Relaxed surfaces of WP2 (Cmc21)

Miller indices refer to the conventional cell with roughly a = 3.2 Å, b = 11.2 Å, c = 5.0 Å. A slab's termination, or an adsorbate's site, needn't be the most stable one. Unless it was free, the lattice is the bulk crystal's, which may come from another functional.

A (010) slab (8 P and 4 W atoms), relaxed in RPBE:
12
Lattice="3.2031 0 0 0 5.0285 0 0 0 24.9027" pbc="T T F"
P 0 3.616 7.327
W 1.602 4.961 8.686
P 0 1.908 8.792
P 0 4.412 10.461
W 1.602 2.483 10.662
P 0 0.983 11.918
P 1.602 3.498 12.985
W 0 4.997 14.241
P 1.602 1.898 14.441
P 1.602 4.422 16.111
W 0 2.447 16.217
P 1.602 1.102 17.576

A (010) slab with H added as an adsorbate (1 H, 16 P and 8 W atoms), relaxed in RPBE with the first 14 atoms held:
25
Lattice="3.2031 5.0285 0 -3.2031 5.0285 0 0 0 24.9027" pbc="T T F"
P 0 3.616 6.077
P 0 8.645 6.077
W -1.602 4.961 7.436
W 1.602 4.961 7.436
P 0 1.908 7.542
P 0 6.936 7.542
P 0 4.412 9.211
P 0 9.441 9.211
W -1.602 7.511 9.412
W 1.602 7.511 9.412
P 0 0.983 10.668
P 0 6.012 10.668
P -1.602 3.498 11.735
P 1.602 3.498 11.735
W 0 5.001 12.992
W 0 10.031 12.98
P -1.587 6.921 13.188
P 1.587 6.921 13.188
P -1.597 4.456 14.892
P 1.597 4.456 14.892
W 0 2.516 14.953
W 0 7.478 14.978
P -1.608 6.143 16.331
P 1.608 6.143 16.331
H 0 3.115 16.578

A (010) slab with H added as an adsorbate (1 H, 16 P and 8 W atoms), relaxed in RPBE with the first 14 atoms held:
25
Lattice="3.2031 5.0285 0 -3.2031 5.0285 0 0 0 24.9027" pbc="T T F"
P 0 3.616 6.077
P 0 8.645 6.077
W -1.602 4.961 7.436
W 1.602 4.961 7.436
P 0 1.908 7.542
P 0 6.936 7.542
P 0 4.412 9.211
P 0 9.441 9.211
W -1.602 7.511 9.412
W 1.602 7.511 9.412
P 0 0.983 10.668
P 0 6.012 10.668
P -1.602 3.498 11.735
P 1.602 3.498 11.735
W 0 4.995 13.001
W 0 10.023 13.001
P -1.601 6.912 13.179
P 1.602 6.922 13.19
W 0.008 2.469 14.948
P 1.602 4.391 14.856
P -1.602 4.463 14.903
W -0.008 7.497 14.948
P 1.602 6.166 16.183
P -1.601 6.188 16.372
H 1.6 5.697 17.532
